Relaxed structures from a DFT study of interstitial O in a stack of monoclinic ZrO2(010) between TiN(001) electrodes

They can include metastable forms and reference structures, such as a clean host or a free molecule. Learned potentials proposed many of the starting structures, and made any amorphous part.

A periodic cell (N60O113Ti60Zr56, net moment 0.7 μB), relaxed in r2SCAN:
289
Lattice="10.6607 0 0 3.6445 10.1684 0 0.1102 0.0105 29.9772" pbc="T T T"
Ti 9.58 1.475 0.018
Ti 5.539 2.371 0.032
N 5.831 4.41 0.05
Ti 3.758 4.84 0.045
N 12.317 5.243 0.044
Ti 10.23 5.712 0.02
Ti 4.441 8.97 0.038
Ti 3.133 0.598 0.074
N 7.56 1.891 0.066
Ti 7.866 3.991 0.094
Ti 6.147 6.498 0.051
Ti 12.615 7.263 0.079
N 10.581 7.779 0.065
Ti 8.51 8.151 0.08
N 6.441 8.643 0.063
Ti 10.846 9.946 0.101
Ti 5.179 0.172 2.108
N 3.103 0.602 2.099
Ti 1.031 1.008 2.057
N 9.629 1.439 2.09
N 5.487 2.296 2.114
Ti 3.408 2.735 2.099
N 1.354 3.127 2.078
Ti 9.959 3.541 2.067
N 7.885 3.985 2.105
N 3.733 4.829 2.111
Ti 12.317 5.243 2.135
N 10.254 5.67 2.104
Ti 8.189 6.11 2.144
N 6.122 6.521 2.114
Ti 4.056 6.935 2.128
N 12.645 7.363 2.124
Ti 10.586 7.78 2.142
N 8.508 8.221 2.13
Ti 6.43 8.646 2.137
N 4.365 9.061 2.092
Ti 12.95 9.498 2.065
N 10.89 9.912 2.147
Ti 7.566 1.869 2.151
Ti 5.804 4.401 2.151
N 5.168 0.175 4.217
Ti 3.089 0.607 4.192
N 1.03 1.018 4.196
Ti 9.634 1.431 4.213
N 7.556 1.864 4.24
Ti 5.481 2.291 4.227
N 3.415 2.712 4.208
Ti 1.341 3.128 4.22
N 9.941 3.554 4.202
Ti 7.877 3.976 4.228
N 5.802 4.402 4.236
Ti 3.733 4.816 4.217
N 12.321 5.249 4.231
Ti 10.254 5.669 4.232
N 8.187 6.098 4.222
Ti 6.121 6.517 4.221
N 4.049 6.946 4.208
Ti 12.635 7.384 4.229
N 10.57 7.795 4.242
Ti 8.506 8.224 4.229
N 6.431 8.647 4.217
Ti 4.35 9.086 4.211
N 12.955 9.493 4.225
Ti 10.901 9.909 4.24
Ti 5.157 0.195 6.312
N 3.09 0.598 6.331
Ti 1.025 1.038 6.329
Ti 7.549 1.845 6.332
Ti 3.41 2.695 6.313
N 1.342 3.14 6.33
Ti 9.929 3.551 6.332
N 7.865 3.968 6.334
Ti 5.793 4.4 6.342
N 3.726 4.828 6.315
Ti 12.33 5.256 6.338
N 10.253 5.672 6.327
Ti 8.184 6.084 6.301
N 6.116 6.527 6.312
Ti 4.041 6.954 6.281
N 12.636 7.378 6.337
N 8.491 8.224 6.322
Ti 6.428 8.65 6.302
N 4.361 9.078 6.317
N 10.881 9.916 6.339
N 9.622 1.442 6.354
N 5.48 2.286 6.36
Ti 10.563 7.809 6.353
Ti 12.963 9.497 6.377
N 4.045 6.953 8.347
N 5.154 0.177 8.408
N 1.017 1.055 8.44
Ti 9.635 1.494 8.443
N 3.401 2.706 8.411
Ti 1.341 3.147 8.398
Ti 7.892 3.942 8.406
Ti 3.72 4.843 8.373
Ti 10.189 5.633 8.376
N 8.184 6.081 8.353
Ti 6.118 6.55 8.379
Ti 12.705 7.364 8.379
Ti 8.42 8.256 8.361
Ti 4.422 9.031 8.374
Ti 10.829 9.965 8.38
Ti 3.096 0.621 8.46
N 7.535 1.834 8.496
Ti 5.435 2.234 8.452
N 9.924 3.559 8.466
N 5.799 4.408 8.473
N 12.333 5.29 8.518
N 10.538 7.804 8.484
N 6.425 8.639 8.47
N 12.988 9.489 8.556
O 2.946 0.429 10.438
O 3.744 4.852 10.396
O 10.299 5.693 10.44
O 6.174 6.53 10.391
O 4.435 8.957 10.408
O 11.834 3.376 10.527
O 7.811 3.757 10.537
O 8.37 8.216 10.489
O 11.027 9.808 10.473
O 9.49 1.454 10.629
O 5.582 2.409 10.586
O 12.524 7.442 10.623
Zr 5.749 4.565 10.682
Zr 10.289 7.823 10.656
Zr 13.235 9.486 10.833
Zr 12.519 5.357 10.913
Zr 6.404 8.502 11.042
Zr 7.289 1.591 11.205
Zr 1.717 1.599 11.47
Zr 9.664 3.878 11.462
O 0.724 0.185 12.657
O 10.926 2.677 12.706
O 5.637 4.722 12.733
O 11.022 5.105 12.673
O 10.499 7.78 12.712
O 6.185 0.645 12.802
O 8.45 5.113 12.778
O 2.8 5.262 12.788
O 5.457 7.572 12.773
O 7.061 9.634 12.801
O 12.429 9.879 12.761
O 2.895 2.344 12.892
O 8.225 2.529 12.891
Zr 4.464 1.185 13.694
Zr 9.94 1.222 13.775
Zr 4.337 6.12 13.773
Zr 9.686 6.244 13.886
Zr 1.535 3.96 14.046
Zr 7.053 4.045 14.061
Zr 10.895 9.308 14.106
Zr 5.618 9.113 14.17
O 5.034 2.871 14.694
O 3.954 7.918 14.811
O 9.308 8.023 14.882
O 10.335 2.844 15.056
O 0.706 0.287 15.29
O 3.408 0.292 15.262
O 8.707 0.324 15.283
O 2.917 5.274 15.279
O 5.58 5.316 15.255
O 10.906 5.311 15.268
O 8.22 5.36 15.295
O 6.044 0.312 15.381
O 11.947 7.973 15.538
O 2.296 2.843 15.592
O 6.621 7.971 15.629
O 7.554 2.906 15.688
Zr 4.087 3.848 16.25
Zr 13.645 9.031 16.265
Zr 8.342 9.069 16.338
Zr 9.349 3.884 16.408
Zr 2.076 1.172 16.784
Zr 7.406 1.17 16.82
Zr 6.688 6.25 16.79
Zr 12.031 6.266 16.775
O 3.044 7.338 17.446
O 3.879 2.188 17.457
O 8.364 7.348 17.491
O 9.142 2.213 17.571
O 5.218 4.845 17.796
O 10.553 4.879 17.826
O 4.303 9.915 17.816
O 2.552 4.852 17.923
O 7.882 4.866 17.949
O 6.956 9.949 17.929
O 9.629 9.931 17.884
O 12.299 9.926 17.936
O 1.158 2.246 18.23
O 6.493 2.248 18.284
O 5.697 7.29 18.273
O 11.036 7.325 18.261
Zr 3.955 6.204 18.908
Zr 9.3 6.245 18.948
Zr 10.11 1.109 18.972
Zr 4.775 1.154 18.982
Zr 6.564 3.983 19.388
Zr 11.907 3.971 19.371
Zr 5.708 9.034 19.368
Zr 11.025 9.066 19.409
O 4.802 2.915 20.057
O 10.157 2.868 20.079
O 3.952 7.951 20.067
O 9.295 7.965 20.127
O 0.86 0.249 20.475
O 3.514 0.253 20.502
O 6.172 0.276 20.533
O 8.834 0.254 20.534
O 10.66 5.349 20.469
O 2.655 5.379 20.45
O 5.325 5.366 20.504
O 7.999 5.369 20.463
O 2.17 2.873 20.821
O 7.439 2.891 20.888
O 6.642 7.987 20.888
O 11.913 7.976 20.907
Zr 9.211 3.916 21.508
Zr 3.877 3.972 21.519
Zr 13.7 8.975 21.519
Zr 8.368 9.02 21.577
Zr 2.12 1.132 21.986
Zr 11.898 6.216 21.993
Zr 6.603 6.25 22.003
Zr 7.401 1.212 22.095
O 9.128 2.246 22.712
O 3.826 2.282 22.659
O 2.877 7.341 22.734
O 8.291 7.348 22.838
O 10.504 4.774 22.962
O 4.24 9.912 22.98
O 9.535 10.057 23.023
O 2.492 4.806 23.099
O 5.163 4.83 23.066
O 7.793 4.834 23.111
O 1.052 2.25 23.311
O 5.49 7.342 23.318
O 6.893 10.094 23.378
O 10.895 7.259 23.487
O 12.142 10.086 23.506
O 6.463 2.327 23.576
Zr 10.171 1.16 24.144
Zr 9.276 5.951 24.131
Zr 3.855 6.197 24.154
Zr 4.738 1.401 24.253
Zr 10.609 9.006 24.538
Zr 12.051 3.799 24.615
Zr 5.556 8.938 24.584
Zr 6.394 4.194 24.705
O 2.741 2.617 25.5
O 10.25 2.623 25.519
O 4.034 7.786 25.495
O 5.632 0.056 25.621
O 0.88 0.28 25.585
O 5.181 2.864 25.647
O 10.655 4.989 25.571
O 5.191 5.523 25.628
O 2.397 5.661 25.605
O 7.968 5.191 25.699
O 9.643 7.383 25.664
O 6.924 8.222 25.8
O 11.963 8.669 25.978
Zr 11.51 6.64 26.541
Zr 7.849 6.945 26.943
Zr 3.768 2.995 27.306
Zr 4.302 6.754 27.292
Zr 10.133 3.641 27.384
Zr 1.276 0.855 27.565
Zr 5.395 0.177 27.715
O 3.31 0.844 27.729
O 9.872 1.339 27.839
O 1.45 3.016 27.832
Zr 12.864 9.454 27.775
O 10.317 5.666 27.918
O 12.915 7.298 27.937
O 4.357 9.032 27.922
O 5.521 2.219 28.027
O 3.837 4.872 27.955
O 6.181 6.589 27.986
O 8.678 8.351 28.046
O 10.991 10.068 28.026
N 10.042 3.571 29.817
N 1.171 0.986 29.859
N 3.529 2.752 29.912
N 4.175 6.939 29.928
N 13.045 9.48 29.919
N 5.279 0.189 29.964
Ti 1.456 3.223 29.969
N 8.296 6.108 29.967

A periodic cell (N60O113Ti60Zr56, net moment 0.7 μB), relaxed in r2SCAN:
289
Lattice="10.6607 0 0 3.6445 10.1684 0 0.1102 0.0105 29.9772" pbc="T T T"
Ti 9.575 1.475 0.015
Ti 5.534 2.371 0.028
N 5.826 4.411 0.046
Ti 3.754 4.841 0.042
N 12.312 5.243 0.041
Ti 10.227 5.713 0.017
Ti 6.141 6.5 0.048
Ti 4.437 8.97 0.034
Ti 3.128 0.598 0.071
N 7.556 1.892 0.062
Ti 7.861 3.993 0.091
Ti 12.611 7.264 0.076
N 10.577 7.779 0.062
Ti 8.506 8.15 0.076
N 6.436 8.643 0.059
Ti 10.841 9.945 0.098
Ti 5.175 0.172 2.104
N 3.098 0.602 2.095
Ti 1.027 1.008 2.054
N 9.625 1.44 2.087
Ti 7.561 1.87 2.148
N 5.482 2.296 2.11
Ti 3.404 2.735 2.096
N 1.349 3.127 2.075
Ti 9.954 3.542 2.063
N 7.881 3.985 2.102
Ti 5.799 4.402 2.147
N 3.729 4.83 2.107
Ti 12.312 5.243 2.131
N 10.25 5.67 2.101
Ti 8.184 6.11 2.14
N 6.117 6.521 2.111
Ti 4.051 6.935 2.125
N 12.64 7.363 2.121
Ti 10.581 7.781 2.139
N 8.503 8.221 2.127
Ti 6.426 8.646 2.134
N 4.36 9.061 2.09
Ti 12.946 9.498 2.063
N 10.885 9.912 2.143
N 5.163 0.175 4.214
Ti 3.085 0.607 4.188
N 1.025 1.019 4.192
Ti 9.629 1.432 4.21
N 7.551 1.864 4.237
Ti 5.476 2.291 4.223
N 3.41 2.713 4.205
Ti 1.336 3.128 4.216
N 9.937 3.554 4.198
Ti 7.873 3.976 4.224
N 5.798 4.403 4.232
Ti 3.729 4.817 4.214
N 12.317 5.249 4.228
Ti 10.249 5.67 4.228
N 8.182 6.098 4.218
Ti 6.117 6.517 4.218
N 4.044 6.946 4.205
Ti 12.63 7.384 4.226
N 10.565 7.795 4.239
Ti 8.501 8.224 4.225
N 6.426 8.647 4.214
Ti 4.346 9.086 4.208
N 12.951 9.493 4.222
Ti 10.897 9.909 4.237
Ti 5.152 0.195 6.309
N 3.085 0.598 6.328
Ti 1.021 1.038 6.325
Ti 7.544 1.846 6.329
Ti 3.406 2.695 6.309
N 1.337 3.14 6.327
Ti 9.924 3.551 6.329
N 7.861 3.968 6.33
Ti 5.788 4.401 6.339
N 3.722 4.828 6.311
Ti 12.325 5.256 6.335
N 10.248 5.673 6.323
Ti 8.179 6.085 6.298
N 6.111 6.527 6.308
Ti 4.037 6.954 6.278
N 12.631 7.379 6.334
N 8.486 8.224 6.319
Ti 6.423 8.65 6.299
N 4.356 9.078 6.314
N 10.876 9.916 6.336
N 9.618 1.443 6.35
N 5.475 2.286 6.356
Ti 10.558 7.809 6.351
Ti 12.958 9.497 6.373
N 8.18 6.081 8.35
N 4.041 6.953 8.344
N 5.149 0.177 8.404
N 1.013 1.056 8.436
Ti 9.631 1.494 8.439
Ti 5.431 2.234 8.449
N 3.396 2.707 8.407
Ti 1.336 3.147 8.394
Ti 7.887 3.942 8.402
Ti 3.716 4.843 8.37
Ti 10.184 5.633 8.371
Ti 6.113 6.55 8.375
Ti 12.701 7.364 8.375
Ti 8.416 8.257 8.358
Ti 4.417 9.032 8.371
Ti 10.824 9.965 8.377
Ti 3.091 0.622 8.456
N 7.53 1.834 8.492
N 9.92 3.56 8.463
N 5.795 4.408 8.469
N 12.329 5.29 8.515
N 10.534 7.804 8.481
N 6.42 8.639 8.467
N 12.983 9.49 8.554
O 2.942 0.431 10.434
O 3.74 4.851 10.393
O 10.294 5.693 10.435
O 6.17 6.531 10.387
O 4.431 8.958 10.404
O 11.829 3.375 10.522
O 7.807 3.757 10.533
O 8.366 8.217 10.486
O 11.022 9.808 10.469
O 9.484 1.456 10.626
O 5.577 2.409 10.582
O 12.519 7.444 10.62
Zr 5.745 4.566 10.678
Zr 10.285 7.823 10.652
Zr 13.233 9.488 10.832
Zr 12.515 5.358 10.906
Zr 6.4 8.503 11.037
Zr 7.284 1.593 11.2
Zr 1.712 1.599 11.467
Zr 9.66 3.879 11.457
O 0.713 0.184 12.65
O 10.921 2.679 12.703
O 5.63 4.722 12.73
O 11.015 5.105 12.669
O 10.494 7.781 12.709
O 6.179 0.646 12.799
O 8.443 5.114 12.774
O 2.793 5.264 12.783
O 5.453 7.573 12.769
O 7.053 9.637 12.796
O 12.421 9.881 12.757
O 2.889 2.345 12.889
O 8.219 2.53 12.887
Zr 4.459 1.187 13.691
Zr 9.933 1.225 13.771
Zr 4.331 6.122 13.767
Zr 9.679 6.246 13.88
Zr 1.529 3.962 14.042
Zr 7.047 4.047 14.057
Zr 10.889 9.31 14.101
Zr 5.612 9.114 14.166
O 5.028 2.872 14.691
O 3.947 7.92 14.806
O 9.301 8.024 14.877
O 10.33 2.845 15.053
O 0.7 0.289 15.284
O 3.402 0.293 15.258
O 8.7 0.326 15.28
O 2.911 5.276 15.274
O 5.574 5.318 15.251
O 10.9 5.313 15.264
O 8.214 5.362 15.291
O 6.038 0.313 15.377
O 11.94 7.975 15.534
O 2.29 2.845 15.588
O 6.614 7.973 15.625
O 7.548 2.908 15.684
Zr 4.081 3.85 16.246
Zr 13.639 9.033 16.26
Zr 8.336 9.07 16.334
Zr 9.343 3.886 16.404
Zr 2.07 1.174 16.779
Zr 7.399 1.172 16.817
Zr 6.681 6.252 16.786
Zr 12.024 6.269 16.771
O 3.037 7.34 17.442
O 3.872 2.191 17.454
O 8.357 7.35 17.488
O 9.134 2.216 17.568
O 5.211 4.847 17.792
O 10.546 4.881 17.822
O 4.296 9.918 17.812
O 2.546 4.854 17.919
O 7.875 4.868 17.945
O 9.622 9.933 17.881
O 12.292 9.928 17.932
O 6.949 9.951 17.925
O 1.151 2.248 18.225
O 6.485 2.25 18.279
O 5.69 7.292 18.269
O 11.03 7.327 18.257
Zr 3.949 6.206 18.905
Zr 9.293 6.247 18.945
Zr 10.104 1.111 18.968
Zr 4.768 1.156 18.979
Zr 6.558 3.985 19.384
Zr 11.901 3.973 19.367
Zr 5.701 9.036 19.364
Zr 11.019 9.069 19.405
O 4.796 2.917 20.053
O 10.151 2.87 20.075
O 3.946 7.954 20.064
O 9.289 7.967 20.124
O 2.649 5.38 20.446
O 0.854 0.251 20.471
O 3.508 0.255 20.499
O 6.165 0.278 20.529
O 8.828 0.256 20.53
O 5.319 5.368 20.5
O 7.992 5.371 20.459
O 10.654 5.351 20.465
O 2.163 2.876 20.817
O 7.433 2.892 20.883
O 6.636 7.989 20.884
O 11.907 7.978 20.903
Zr 9.205 3.918 21.505
Zr 3.871 3.974 21.516
Zr 13.694 8.978 21.516
Zr 8.362 9.022 21.573
Zr 2.114 1.135 21.983
Zr 11.891 6.218 21.989
Zr 6.596 6.252 21.999
Zr 7.395 1.214 22.091
O 9.121 2.248 22.708
O 3.82 2.283 22.655
O 2.871 7.343 22.73
O 8.285 7.35 22.834
O 10.497 4.777 22.958
O 4.234 9.914 22.976
O 9.529 10.058 23.019
O 2.486 4.808 23.095
O 5.156 4.831 23.062
O 7.787 4.836 23.107
O 1.046 2.252 23.309
O 5.484 7.343 23.314
O 6.886 10.096 23.375
O 10.888 7.261 23.483
O 12.136 10.089 23.503
O 6.456 2.329 23.571
Zr 10.164 1.163 24.142
Zr 9.27 5.953 24.128
Zr 4.731 1.402 24.249
Zr 3.848 6.198 24.15
Zr 10.603 9.008 24.535
Zr 12.043 3.802 24.613
Zr 5.548 8.941 24.58
Zr 6.387 4.196 24.701
O 2.733 2.621 25.497
O 10.243 2.624 25.517
O 4.027 7.787 25.49
O 5.628 0.058 25.618
O 0.873 0.281 25.582
O 5.174 2.865 25.643
O 10.646 4.991 25.568
O 5.184 5.525 25.624
O 2.39 5.664 25.601
O 7.959 5.197 25.694
O 9.636 7.386 25.66
O 6.916 8.228 25.797
O 11.957 8.67 25.975
Zr 11.503 6.641 26.538
Zr 7.841 6.95 26.938
Zr 3.762 2.996 27.304
Zr 4.295 6.754 27.287
Zr 10.13 3.641 27.385
Zr 1.271 0.854 27.564
Zr 5.391 0.179 27.712
O 3.306 0.844 27.724
O 9.867 1.338 27.837
O 1.446 3.015 27.831
Zr 12.859 9.454 27.773
O 10.316 5.667 27.917
O 12.909 7.298 27.934
O 4.352 9.031 27.918
O 5.517 2.22 28.024
O 3.831 4.872 27.951
O 6.174 6.588 27.982
O 8.674 8.352 28.043
O 10.987 10.069 28.022
N 10.037 3.571 29.812
N 1.166 0.986 29.856
N 3.525 2.752 29.908
N 4.17 6.939 29.925
N 13.041 9.48 29.916
N 5.274 0.189 29.961
Ti 1.452 3.223 29.966
N 8.292 6.107 29.963
